Relaxed surfaces of In2Ba3YO4 (P-42m)

Miller indices refer to the conventional cell with roughly a = 6.2 Å, c = 23.8 Å. A slab's termination, or an adsorbate's site, needn't be the most stable one. Unless it was free, the lattice is the bulk crystal's, which may come from another functional.

A (001) slab with Ba4O4 beyond the crystal's formula (28 Ba, 16 In, 36 O and 8 Y atoms), relaxed in r2SCAN:
88
Lattice="6.2265 0 0 0 12.453 0 0 0 42.34" pbc="T T F"
Ba 4.898 1.269 8.377
Ba 1.328 11.184 8.377
O 1.152 1.102 8.529
O 5.074 11.35 8.53
Ba 1.78 2.344 10.593
O 4.444 2.27 10.629
Ba 4.446 10.108 10.593
O 1.783 10.183 10.63
Ba 4.853 4.924 10.703
Ba 1.374 7.528 10.703
O 1.166 4.86 10.942
O 5.061 7.592 10.942
O 1.319 1.295 12.908
O 4.907 11.159 12.908
Ba 4.814 1.468 13.052
O 4.449 4.923 13.112
O 1.779 7.529 13.112
Ba 1.412 10.985 13.051
Ba 1.613 4.831 13.465
Ba 4.614 7.621 13.465
Y 1.545 1.527 15.055
Y 4.681 10.926 15.054
Y 4.651 4.641 15.236
Y 1.575 7.812 15.235
O 3.113 0 15.411
O 3.063 3.109 15.444
O 6.224 3.098 15.389
O 3.164 9.344 15.444
O 0.003 9.355 15.388
O 0 0 15.55
O 0 6.226 15.497
O 3.113 6.226 15.667
Ba 4.658 1.524 17.042
Ba 1.568 10.928 17.042
Ba 1.55 4.639 17.17
Ba 4.676 7.813 17.17
In 4.671 4.615 19.042
In 1.555 7.837 19.042
In 1.554 1.507 19.072
In 4.673 10.945 19.071
In 0 6.227 21.113
In 3.113 6.226 21.114
In 0 0 21.231
In 3.113 0 21.23
In 0.009 3.113 21.167
In 3.106 3.113 21.168
In 3.12 9.34 21.167
In 6.217 9.34 21.168
In 4.671 1.617 23.298
In 1.554 4.714 23.268
In 4.672 7.74 23.268
In 1.555 10.838 23.298
Ba 1.55 1.586 25.17
Ba 4.676 10.868 25.169
Ba 4.658 4.703 25.298
Ba 1.568 7.75 25.297
O 3.113 0 26.673
O 0 0 26.841
O 0 6.227 26.789
O 3.063 3.117 26.899
O 3.113 6.227 26.928
O 3.164 9.336 26.898
O 6.224 3.129 26.954
O 0.003 9.325 26.952
Y 4.651 1.586 27.105
Y 1.575 10.867 27.104
Y 1.545 4.7 27.286
Y 4.681 7.754 27.285
Ba 1.613 1.395 28.875
Ba 4.614 11.058 28.875
O 4.449 1.301 29.228
O 1.776 11.149 29.228
Ba 4.814 4.759 29.289
Ba 1.413 7.697 29.288
O 1.32 4.934 29.432
O 4.907 7.521 29.432
O 1.166 1.367 31.398
O 5.061 11.087 31.399
Ba 4.853 1.302 31.637
Ba 1.374 11.151 31.637
Ba 1.78 3.883 31.747
O 4.444 3.957 31.71
O 1.783 8.497 31.71
Ba 4.447 8.571 31.747
O 1.153 5.124 33.811
O 5.074 7.329 33.81
Ba 4.898 4.957 33.964
Ba 1.328 7.496 33.963

A (001) slab (12 Ba, 8 In, 16 O and 4 Y atoms), relaxed in r2SCAN:
40
Lattice="6.2265 0 0 0 6.2265 0 0 0 36.9199" pbc="T T F"
Ba 4.902 1.325 7.934
Ba 1.325 4.902 7.934
O 1.157 1.157 8.176
O 5.07 5.07 8.176
O 4.443 1.784 10.304
O 1.784 4.443 10.304
Ba 1.649 1.649 10.587
Ba 4.577 4.577 10.587
Y 4.665 1.562 12.445
Y 1.562 4.665 12.445
O 0 0 12.655
O 3.113 0 12.763
O 0 3.113 12.763
O 3.113 3.113 12.908
Ba 1.558 1.558 14.403
Ba 4.668 4.668 14.403
In 4.675 1.551 16.346
In 1.551 4.675 16.346
In 0 0 18.46
In 3.113 0 18.46
In 0 3.113 18.46
In 3.113 3.113 18.46
In 1.551 1.551 20.573
In 4.675 4.675 20.573
Ba 4.668 1.558 22.516
Ba 1.558 4.668 22.516
O 3.113 3.113 24.012
O 3.113 0 24.157
O 0 3.113 24.157
O 0 0 24.264
Y 1.562 1.562 24.475
Y 4.665 4.665 24.475
Ba 4.577 1.649 26.333
Ba 1.649 4.577 26.333
O 1.784 1.784 26.616
O 4.443 4.443 26.616
O 5.07 1.157 28.744
O 1.157 5.07 28.744
Ba 1.325 1.325 28.986
Ba 4.902 4.902 28.986

A (001) slab with Ba2In4Y2O4 beyond the crystal's formula (44 Ba, 32 In, 60 O and 16 Y atoms), relaxed in r2SCAN:
152
Lattice="6.2265 0 0 0 12.453 0 0 0 60.6258" pbc="T T F"
Ba 1.323 1.278 7.864
Ba 4.903 11.175 7.864
O 5.062 1.093 8.141
O 1.164 11.36 8.141
O 1.776 2.197 10.114
O 4.451 10.256 10.114
Ba 4.552 2.133 10.339
Ba 1.675 10.32 10.339
O 4.368 4.822 10.516
O 1.859 7.631 10.516
Ba 1.698 4.863 10.772
Ba 4.529 7.59 10.772
Y 1.551 1.575 12.186
Y 4.676 10.878 12.186
O 0 0 12.485
O 3.113 0 12.504
Y 4.665 4.676 12.645
Y 1.562 7.777 12.645
O 0.001 3.099 12.699
O 6.225 9.354 12.699
O 3.052 3.118 12.848
O 0 6.227 12.847
O 3.175 9.335 12.848
O 3.113 6.227 13.007
Ba 4.664 1.472 14.214
Ba 1.563 10.981 14.214
Ba 1.557 4.584 14.53
Ba 4.669 7.869 14.53
In 1.551 1.46 16.349
In 4.675 4.574 16.341
In 1.552 7.879 16.341
In 4.676 10.993 16.349
In 0 6.227 18.386
In 3.113 6.227 18.388
In 0 0 18.514
In 3.113 0 18.521
In 0.011 3.099 18.462
In 3.103 3.099 18.465
In 3.124 9.354 18.465
In 6.215 9.354 18.462
In 1.55 4.714 20.546
In 4.677 7.739 20.546
In 4.679 1.576 20.591
In 1.548 10.877 20.591
Ba 1.559 1.566 22.498
Ba 4.669 4.673 22.517
Ba 1.558 7.78 22.517
Ba 4.668 10.887 22.498
O 3.112 3.115 23.97
O 3.115 9.338 23.97
O 3.113 0 24.135
O 0 3.115 24.151
O 3.113 6.227 24.168
O 0 9.338 24.151
O 0 0 24.277
O 0 6.227 24.319
Y 4.663 1.562 24.446
Y 1.564 10.891 24.446
Y 1.565 4.66 24.469
Y 4.662 7.793 24.469
Ba 1.668 1.656 26.348
Ba 4.559 10.797 26.348
Ba 4.561 4.549 26.351
Ba 1.665 7.904 26.351
O 4.387 1.827 26.572
O 1.845 4.369 26.584
O 4.382 8.084 26.584
O 1.839 10.626 26.572
O 1.242 1.24 28.897
O 4.985 4.982 28.896
O 1.242 7.471 28.896
O 4.984 11.213 28.897
Ba 4.846 1.382 29.02
Ba 1.382 4.846 29.022
Ba 4.845 7.607 29.022
Ba 1.38 11.071 29.02
Ba 1.382 1.38 31.604
Ba 4.846 4.845 31.605
Ba 1.38 7.608 31.605
Ba 4.845 11.073 31.604
O 4.985 1.244 31.729
O 1.242 4.986 31.729
O 4.984 7.467 31.729
O 1.242 11.209 31.729
O 1.845 1.858 34.041
O 4.382 10.595 34.041
O 4.387 4.4 34.053
O 1.839 8.053 34.053
Ba 4.561 1.677 34.275
Ba 1.668 4.57 34.278
Ba 4.559 7.883 34.278
Ba 1.665 10.776 34.275
Y 1.565 1.566 36.157
Y 4.663 4.664 36.18
Y 1.564 7.789 36.18
Y 4.662 10.887 36.157
O 0 0 36.307
O 0 6.227 36.349
O 3.113 0 36.458
O 0 3.112 36.475
O 3.113 6.227 36.491
O 0 9.341 36.475
O 3.112 3.112 36.656
O 3.115 9.341 36.656
Ba 4.669 1.553 38.108
Ba 1.559 4.661 38.128
Ba 4.668 7.792 38.128
Ba 1.558 10.9 38.108
In 4.679 4.651 40.034
In 1.548 7.802 40.034
In 1.55 1.513 40.08
In 4.677 10.94 40.08
In 0 6.227 42.112
In 3.113 6.227 42.105
In 0 0 42.24
In 3.113 0 42.238
In 0.011 3.128 42.163
In 3.103 3.128 42.161
In 3.124 9.325 42.161
In 6.215 9.325 42.163
In 4.675 1.653 44.285
In 1.551 4.766 44.277
In 4.676 7.687 44.277
In 1.552 10.801 44.285
Ba 1.557 1.642 46.096
Ba 4.669 10.811 46.096
Ba 4.664 4.754 46.412
Ba 1.563 7.699 46.412
O 3.113 0 47.618
O 0 0 47.779
O 3.052 3.109 47.777
O 3.175 9.344 47.777
O 0.001 3.127 47.927
O 6.225 9.326 47.927
Y 4.665 1.551 47.981
Y 1.562 10.902 47.981
O 0 6.227 48.141
O 3.113 6.227 48.121
Y 1.551 4.651 48.44
Y 4.676 7.802 48.44
Ba 1.698 1.363 49.853
Ba 4.529 11.09 49.853
O 4.368 1.405 50.11
O 1.859 11.048 50.11
Ba 4.552 4.093 50.287
Ba 1.675 8.36 50.287
O 1.776 4.029 50.511
O 4.451 8.424 50.511
O 5.062 5.134 52.485
O 1.164 7.319 52.485
Ba 1.323 4.949 52.762
Ba 4.903 7.504 52.762

A (001) slab with Ba22Y8O32 beyond the crystal's formula (46 Ba, 16 In, 64 O and 16 Y atoms), relaxed in r2SCAN:
142
Lattice="8.8056 0 0 0 8.8056 0 0 0 55.1219" pbc="T T F"
Ba 4.406 2.184 7.835
Ba 0.003 2.222 8.019
Ba 4.406 6.576 8.077
O 4.406 0.005 9.183
O 2.232 2.183 9.195
O 6.58 2.183 9.195
O 4.406 4.334 9.3
O 0.003 4.214 9.709
Y 2.215 4.356 9.937
Y 6.596 4.356 9.937
Y 2.234 0.04 9.964
Y 6.577 0.04 9.963
O 2.394 6.601 9.954
O 6.417 6.601 9.954
O 0.003 0.186 10.08
Ba 0.002 6.548 11.53
Ba 4.406 6.865 11.899
O 2.653 0.182 12.028
O 6.158 0.183 12.028
Ba 0.002 2.296 11.952
O 2.158 4.032 12.018
O 6.652 4.033 12.018
Ba 4.405 2.246 12.065
O 0.001 6.917 14.171
O 0.003 1.637 14.428
O 4.403 6.31 14.397
O 4.405 2.828 14.493
Ba 2.43 4.543 14.545
Ba 6.378 4.545 14.545
Ba 1.931 8.703 14.513
Ba 6.879 8.706 14.513
Ba 0.003 1.863 17.119
Ba 4.405 2.559 17.123
Ba 4.402 6.469 17.143
Ba 0 6.748 17.134
O 2.624 4.492 17.19
O 6.183 4.494 17.189
O 1.754 8.705 17.169
O 7.055 8.707 17.169
O 4.404 1.791 19.528
O 8.804 2.6 19.519
O 8.804 6.222 19.537
O 4.404 7.028 19.559
Ba 2.047 4.415 19.81
Ba 6.759 4.415 19.809
Ba 2.357 8.8 19.803
Ba 6.45 8.8 19.803
Y 0 2.211 21.652
Y 4.403 2.196 21.656
Y 0 6.606 21.675
Y 4.403 6.617 21.685
O 0.001 0.006 21.781
O 4.404 4.406 21.76
O 2.201 2.208 21.926
O 6.605 2.206 21.929
O 2.2 6.608 21.932
O 6.606 6.61 21.936
O 4.402 0.007 22.128
O 8.804 4.407 22.101
Ba 2.209 0.011 23.626
Ba 6.595 0.011 23.628
Ba 2.189 4.401 23.619
Ba 6.615 4.401 23.621
In 0 2.198 25.494
In 4.399 2.222 25.49
In 0 6.615 25.489
In 4.399 6.59 25.485
In 4.399 0.002 27.553
In 8.803 0.002 27.561
In 2.2 2.204 27.566
In 6.601 2.205 27.561
In 4.399 4.407 27.561
In 8.804 4.407 27.569
In 2.2 6.606 27.561
In 6.601 6.606 27.556
In 2.19 0 29.633
In 6.607 0 29.628
In 2.216 4.407 29.637
In 6.583 4.407 29.632
Ba 4.405 2.19 31.501
Ba 8.795 2.21 31.494
Ba 4.405 6.616 31.503
Ba 8.794 6.597 31.496
O 4.399 0.001 33.021
O 8.798 4.404 32.994
O 2.195 2.2 33.186
O 6.6 2.201 33.193
O 2.197 6.606 33.19
O 6.598 6.605 33.196
O 8.8 8.805 33.341
Y 2.199 0 33.447
Y 2.189 4.402 33.437
O 4.399 4.402 33.362
Y 6.595 0 33.469
Y 6.61 4.403 33.466
Ba 4.39 2.047 35.313
Ba 0.005 2.355 35.319
Ba 0.006 6.448 35.318
Ba 4.391 6.759 35.312
O 2.583 0.001 35.585
O 6.206 0.002 35.602
O 1.778 4.401 35.563
O 7.015 4.402 35.594
O 4.311 2.623 37.933
O 4.314 6.182 37.932
Ba 2.057 0 37.988
O 0.098 1.751 37.953
Ba 2.337 4.404 37.979
Ba 6.247 4.4 37.999
O 0.101 7.051 37.953
Ba 6.943 8.802 38.003
Ba 0.1 1.927 40.609
Ba 4.26 2.427 40.577
O 5.977 4.401 40.629
Ba 4.263 6.376 40.577
Ba 0.102 6.875 40.609
O 2.495 4.402 40.725
O 7.168 8.803 40.694
O 1.888 8.805 40.951
O 4.773 2.153 43.104
O 8.623 2.647 43.094
Ba 6.559 4.4 43.056
O 8.623 6.153 43.094
O 4.774 6.647 43.104
Ba 1.941 4.4 43.223
Ba 6.51 8.803 43.169
Ba 2.258 8.803 43.592
O 8.619 8.803 45.042
Y 4.45 2.21 45.185
Y 8.765 2.228 45.158
O 2.205 2.388 45.168
O 2.205 6.411 45.168
Y 4.45 6.59 45.185
Y 8.765 6.571 45.158
O 4.592 8.803 45.413
O 4.471 4.4 45.822
O 6.623 2.226 45.927
O 8.8 4.4 45.939
O 6.623 6.574 45.927
Ba 2.23 4.4 47.045
Ba 6.583 8.802 47.103
Ba 6.622 4.4 47.287

A (001) slab with Ba12O12 beyond the crystal's formula (36 Ba, 16 In, 44 O and 8 Y atoms), relaxed in r2SCAN:
104
Lattice="6.2265 0 0 0 12.453 0 0 0 47.4377" pbc="T T F"
Ba 1.793 8.043 8.17
Ba 4.434 10.637 8.17
O 4.287 8.248 8.377
O 1.94 10.431 8.377
O 1.267 7.059 10.391
Ba 4.892 7.055 10.44
Ba 1.335 11.624 10.44
O 4.96 11.62 10.391
O 1.216 1.787 10.915
Ba 4.781 1.799 10.911
Ba 1.445 4.427 10.911
O 5.011 4.439 10.915
Ba 1.427 7.871 12.988
Ba 4.799 10.808 12.988
O 4.978 7.811 13.149
O 1.248 10.868 13.149
Ba 1.355 1.096 13.347
O 4.966 1.087 13.324
O 1.26 5.139 13.324
Ba 4.872 5.13 13.347
O 1.826 1.922 15.644
O 4.401 4.305 15.644
O 1.863 8.04 15.551
O 4.363 10.64 15.551
Ba 4.545 1.632 15.818
Ba 1.682 4.595 15.818
Ba 4.576 7.981 15.804
Ba 1.651 10.699 15.804
Y 1.569 7.766 17.678
Y 4.657 10.913 17.678
Y 1.561 1.583 17.751
Y 4.665 4.643 17.751
O 0.002 0.001 17.867
O 6.225 6.225 17.867
O 0 9.34 17.919
O 3.11 0.004 18.024
O 3.117 6.223 18.024
O 0 3.113 18.116
O 3.113 9.34 18.127
O 3.113 3.113 18.271
Ba 4.669 7.786 19.631
Ba 1.558 10.893 19.631
Ba 4.667 1.556 19.697
Ba 1.559 4.671 19.697
In 1.549 1.531 21.613
In 4.677 4.696 21.613
In 1.549 7.795 21.6
In 4.677 10.885 21.6
In 0 3.113 23.719
In 3.113 3.113 23.719
In 0 6.236 23.719
In 3.113 6.236 23.719
In 0 9.34 23.719
In 3.113 9.34 23.719
In 0 12.444 23.719
In 3.113 12.444 23.719
In 4.677 1.531 25.825
In 1.549 4.696 25.825
In 4.677 7.795 25.838
In 1.549 10.885 25.838
Ba 1.559 1.556 27.741
Ba 4.667 4.671 27.741
Ba 1.558 7.786 27.807
Ba 4.669 10.893 27.807
O 3.113 3.113 29.167
O 0 3.113 29.322
O 3.113 9.34 29.311
O 3.117 0.004 29.413
O 3.11 6.223 29.413
O 0 9.34 29.519
O 6.225 0.001 29.571
O 0.002 6.225 29.571
Y 4.665 1.583 29.687
Y 1.561 4.643 29.687
Y 4.657 7.766 29.76
Y 1.569 10.913 29.76
Ba 1.682 1.632 31.62
Ba 4.545 4.595 31.62
Ba 1.651 7.981 31.634
Ba 4.576 10.699 31.634
O 4.401 1.922 31.794
O 1.826 4.305 31.794
O 4.363 8.04 31.887
O 1.863 10.64 31.887
O 1.26 1.087 34.113
Ba 4.872 1.096 34.091
Ba 1.355 5.13 34.091
O 4.966 5.139 34.113
O 1.248 7.811 34.288
O 4.978 10.868 34.288
Ba 4.799 7.871 34.45
Ba 1.427 10.808 34.45
Ba 1.445 1.799 36.527
O 5.011 1.787 36.522
O 1.216 4.439 36.522
Ba 4.781 4.427 36.527
Ba 1.335 7.055 36.997
O 4.96 7.059 37.047
O 1.267 11.62 37.047
Ba 4.892 11.624 36.997
O 1.94 8.248 39.06
O 4.287 10.431 39.06
Ba 4.434 8.043 39.268
Ba 1.793 10.637 39.268

A (001) slab with Ba20Y8O32 beyond the crystal's formula (44 Ba, 16 In, 64 O and 16 Y atoms), relaxed in r2SCAN:
140
Lattice="6.2265 0 0 0 12.453 0 0 0 55.1219" pbc="T T F"
Ba 1.526 1.762 7.898
Ba 4.701 10.691 7.898
O 3.113 0 8.852
O 0 0 8.973
O 3.036 3.032 9.341
O 3.191 9.421 9.341
O 0.085 3 9.58
O 6.141 9.453 9.58
Y 4.645 1.559 9.654
Y 1.582 10.894 9.654
Y 1.56 4.7 10.065
Y 4.666 7.753 10.065
O 3.113 6.227 10.294
O 0 6.227 10.512
Ba 4.602 4.447 11.609
Ba 1.624 8.006 11.609
Ba 1.643 1.514 11.742
Ba 4.584 10.939 11.742
O 4.456 1.342 11.758
O 1.771 11.111 11.758
O 1.859 4.023 12.049
O 4.367 8.43 12.049
O 1.223 1.177 14.294
Ba 4.863 1.436 14.335
Ba 1.399 4.903 14.318
O 4.995 4.908 14.258
O 1.232 7.545 14.258
Ba 4.828 7.55 14.318
Ba 1.363 11.017 14.335
O 5.004 11.276 14.294
Ba 1.391 1.373 16.914
Ba 4.856 4.836 16.918
Ba 1.371 7.617 16.918
Ba 4.836 11.08 16.914
O 4.969 1.249 17.048
O 1.258 11.204 17.048
O 1.247 4.976 17.069
O 4.98 7.477 17.069
O 1.85 1.836 19.394
O 4.387 4.369 19.387
O 1.84 8.084 19.387
O 4.377 10.617 19.394
Ba 4.56 1.663 19.582
Ba 1.672 4.553 19.581
Ba 4.555 7.9 19.581
Ba 1.666 10.79 19.582
Y 1.568 1.565 21.506
Y 4.662 4.659 21.499
Y 1.564 7.794 21.499
Y 4.659 10.888 21.506
O 0 0 21.688
O 0 6.227 21.69
O 3.113 0 21.843
O 0.004 3.114 21.834
O 3.113 6.227 21.821
O 6.223 9.339 21.834
O 3.118 3.112 22.014
O 3.109 9.341 22.014
Ba 4.672 1.557 23.449
Ba 1.556 4.673 23.442
Ba 4.671 7.78 23.442
Ba 1.555 10.896 23.449
In 1.549 1.554 25.43
In 4.675 4.68 25.433
In 1.551 7.773 25.433
In 4.677 10.899 25.43
In 0 0 27.558
In 3.113 0 27.555
In 3.113 3.113 27.561
In 6.225 3.113 27.561
In 0 6.227 27.564
In 3.113 6.227 27.566
In 0.001 9.34 27.561
In 3.114 9.34 27.561
In 4.675 1.547 29.689
In 1.549 4.673 29.692
In 4.677 7.78 29.692
In 1.551 10.906 29.689
Ba 1.556 1.553 31.68
Ba 4.672 4.67 31.673
Ba 1.555 7.783 31.673
Ba 4.671 10.9 31.68
O 3.118 3.114 33.108
O 3.109 9.339 33.108
O 3.113 0 33.3
O 0.004 3.112 33.288
O 3.113 6.227 33.278
O 6.223 9.341 33.288
O 0 0 33.432
O 0 6.227 33.434
Y 4.662 1.568 33.623
Y 1.568 4.662 33.616
Y 4.659 7.792 33.616
Y 1.564 10.885 33.623
Ba 1.672 1.674 35.541
Ba 4.56 4.564 35.54
Ba 1.666 7.889 35.54
Ba 4.555 10.779 35.541
O 4.387 1.857 35.734
O 1.85 4.39 35.728
O 4.377 8.063 35.728
O 1.84 10.596 35.734
O 1.247 1.251 38.053
O 4.969 4.978 38.073
O 1.258 7.475 38.073
O 4.98 11.202 38.053
Ba 4.856 1.391 38.204
Ba 1.391 4.853 38.208
Ba 4.836 7.6 38.208
Ba 1.371 11.062 38.204
Ba 1.399 1.323 40.804
Ba 4.863 4.791 40.787
O 1.223 5.049 40.828
O 5.004 7.404 40.828
Ba 1.363 7.662 40.787
Ba 4.828 11.13 40.804
O 4.995 1.318 40.864
O 1.232 11.135 40.864
O 1.859 2.203 43.073
O 4.367 10.25 43.073
Ba 1.643 4.713 43.38
O 4.456 4.884 43.364
O 1.771 7.569 43.364
Ba 4.584 7.74 43.38
Ba 4.602 1.779 43.513
Ba 1.624 10.674 43.513
O 0 0 44.609
O 3.113 0 44.828
Y 1.56 1.526 45.057
Y 4.666 10.927 45.057
O 0.085 3.227 45.542
Y 4.645 4.667 45.468
Y 1.582 7.786 45.468
O 6.141 9.226 45.542
O 3.036 3.194 45.781
O 3.191 9.259 45.781
O 0 6.227 46.149
O 3.113 6.227 46.269
Ba 1.526 4.464 47.224
Ba 4.701 7.989 47.224

A (001) slab with In12 beyond the crystal's formula (24 Ba, 28 In, 32 O and 8 Y atoms), relaxed in r2SCAN:
92
Lattice="6.2265 0 0 0 12.453 0 0 0 43.708" pbc="T T F"
In 1.562 8.58 7.407
In 4.722 10.109 7.409
In 4.458 7.237 8.601
In 1.883 11.454 8.606
In 1.311 6.523 9.721
In 5.076 12.184 9.695
In 0.024 9.341 10.361
In 1.832 1.323 10.514
In 4.516 4.914 10.505
In 3.138 9.338 10.48
In 4.877 2.023 11.597
In 1.434 4.214 11.61
In 4.735 7.47 12.058
In 1.538 11.213 12.056
Ba 1.597 7.772 13.945
Ba 4.679 10.909 13.942
Ba 1.575 1.599 14.135
Ba 4.705 4.627 14.134
O 3.138 9.34 15.434
O 3.14 3.113 15.573
O 0.025 9.341 15.631
O 3.166 0 15.675
O 3.114 6.227 15.676
O 0.026 3.114 15.774
O 0.032 0.018 15.864
O 0.022 6.212 15.86
Y 4.687 7.79 15.944
Y 1.591 10.89 15.944
Y 4.687 1.559 16.071
Y 1.592 4.669 16.069
Ba 1.683 7.918 17.838
Ba 4.595 10.762 17.838
Ba 1.689 1.641 17.936
Ba 4.589 4.588 17.936
O 4.409 8.068 18.073
O 1.87 10.611 18.073
O 4.397 1.834 18.173
O 1.881 4.395 18.171
O 1.256 1.162 20.446
O 5.023 5.066 20.446
O 1.271 7.568 20.431
O 5.007 11.112 20.43
Ba 4.885 1.292 20.566
Ba 1.393 4.935 20.566
Ba 4.855 7.696 20.563
Ba 1.423 10.984 20.562
Ba 1.423 1.469 23.146
Ba 4.855 4.757 23.145
Ba 1.393 7.518 23.142
Ba 4.885 11.161 23.142
O 5.007 1.341 23.277
O 1.271 4.885 23.277
O 5.023 7.387 23.262
O 1.256 11.291 23.262
O 1.881 8.058 25.537
O 4.397 10.619 25.535
O 1.87 1.842 25.635
O 4.409 4.385 25.635
Ba 4.589 7.865 25.772
Ba 1.689 10.812 25.771
Ba 4.595 1.691 25.87
Ba 1.683 4.535 25.87
Y 1.592 7.784 27.639
Y 4.687 10.894 27.637
Y 1.591 1.563 27.764
Y 4.687 4.663 27.764
O 0.022 6.241 27.848
O 0.032 12.435 27.844
O 0.026 9.339 27.933
O 3.166 0 28.033
O 3.114 6.226 28.032
O 0.025 3.112 28.077
O 3.14 9.34 28.135
O 3.138 3.113 28.274
Ba 4.705 7.826 29.574
Ba 1.575 10.854 29.573
Ba 4.679 1.544 29.766
Ba 1.597 4.681 29.763
In 4.735 4.984 31.65
In 1.538 1.24 31.652
In 1.434 8.239 32.098
In 4.877 10.43 32.111
In 3.138 3.115 33.228
In 4.516 7.539 33.203
In 1.832 11.13 33.193
In 0.024 3.112 33.347
In 5.076 0.269 34.013
In 1.311 5.93 33.987
In 1.883 0.999 35.102
In 4.458 5.216 35.107
In 4.722 2.344 36.299
In 1.562 3.873 36.301

A (001) slab with In14 beyond the crystal's formula (24 Ba, 30 In, 32 O and 8 Y atoms), relaxed in r2SCAN:
94
Lattice="6.2265 0 0 0 12.453 0 0 0 43.708" pbc="T T F"
In 4.114 8.088 8.088
In 2.112 10.592 8.088
In 0.575 6.794 8.805
In 5.652 11.886 8.805
In 0.809 1.93 9.365
In 5.418 4.296 9.365
In 3.203 0.184 10.116
In 3.023 6.043 10.116
In 0 9.34 10.224
In 3.113 3.113 10.664
In 3.113 9.34 10.825
In 5.025 7.245 11.837
In 1.202 11.434 11.837
In 5.215 1.574 11.944
In 1.011 4.652 11.944
Ba 1.601 7.787 13.963
Ba 4.626 10.892 13.963
Ba 1.649 1.616 14.095
Ba 4.577 4.611 14.095
O 3.113 9.34 15.403
O 0 9.34 15.534
O 3.113 3.113 15.621
O 3.092 6.258 15.657
O 3.134 12.422 15.657
O 0 3.113 15.808
Y 4.691 1.527 16.041
Y 1.536 4.7 16.041
O 6.193 6.231 15.958
Y 4.665 7.816 15.997
Y 1.561 10.864 15.997
O 0.034 12.448 15.958
Ba 1.659 1.699 17.883
Ba 4.567 4.527 17.883
Ba 1.665 7.843 17.911
Ba 4.561 10.836 17.911
O 4.357 1.779 18.145
O 1.87 4.447 18.145
O 4.397 8.127 18.108
O 1.83 10.553 18.108
O 1.219 7.36 20.414
O 5.008 11.319 20.414
O 1.259 1.378 20.486
O 4.967 4.849 20.486
Ba 4.861 7.495 20.518
Ba 1.366 11.184 20.518
Ba 4.825 1.498 20.619
Ba 1.401 4.728 20.619
Ba 1.401 7.725 23.089
Ba 4.825 10.955 23.089
Ba 1.366 1.269 23.19
Ba 4.861 4.958 23.19
O 4.967 7.604 23.222
O 1.259 11.075 23.222
O 5.008 1.134 23.294
O 1.219 5.093 23.294
O 1.83 1.9 25.6
O 4.397 4.327 25.6
O 1.87 8.006 25.563
O 4.357 10.674 25.563
Ba 4.561 1.617 25.797
Ba 1.665 4.61 25.797
Ba 4.567 7.926 25.825
Ba 1.659 10.754 25.825
Y 1.561 1.589 27.711
Y 4.665 4.637 27.711
Y 1.536 7.753 27.667
Y 4.691 10.926 27.667
O 0.034 0.005 27.75
O 6.193 6.222 27.75
O 0 9.34 27.899
O 3.134 0.031 28.051
O 3.092 6.195 28.051
O 3.113 9.34 28.087
O 0 3.113 28.174
O 3.113 3.113 28.305
Ba 4.577 7.842 29.613
Ba 1.649 10.837 29.613
Ba 4.626 1.561 29.745
Ba 1.601 4.666 29.745
In 1.011 7.801 31.764
In 5.215 10.879 31.764
In 1.202 1.019 31.871
In 5.025 5.208 31.871
In 3.113 3.113 32.883
In 3.113 9.34 33.044
In 0 3.113 33.484
In 3.023 6.41 33.592
In 3.203 12.269 33.592
In 5.418 8.157 34.343
In 0.809 10.523 34.343
In 5.652 0.567 34.903
In 0.575 5.659 34.903
In 2.112 1.861 35.62
In 4.114 4.365 35.62
